Relaxed surfaces of Cu3Zr2 (I4/mmm)

Miller indices refer to the conventional cell with roughly a = 3.1 Å, c = 16.7 Å. A slab's termination, or an adsorbate's site, needn't be the most stable one. Unless it was free, the lattice is the bulk crystal's, which may come from another functional.

A (001) slab (6 Cu and 4 Zr atoms, net moment 0.8 μB), relaxed in r2SCAN with the first 4 atoms held:
10
Lattice="3.254 0 0 0 3.254 0 0 0 28.5567" pbc="T T F"
Zr 1.627 1.627 11.834
Cu 0 0 13.464
Zr 1.627 1.627 15.093
Cu 0 0 16.674
Zr 0 0 7.513
Cu 1.627 1.627 9.046
Cu 0 0 10.226
Cu 1.627 1.627 17.849
Zr 0 0 19.458
Cu 1.627 1.627 20.982
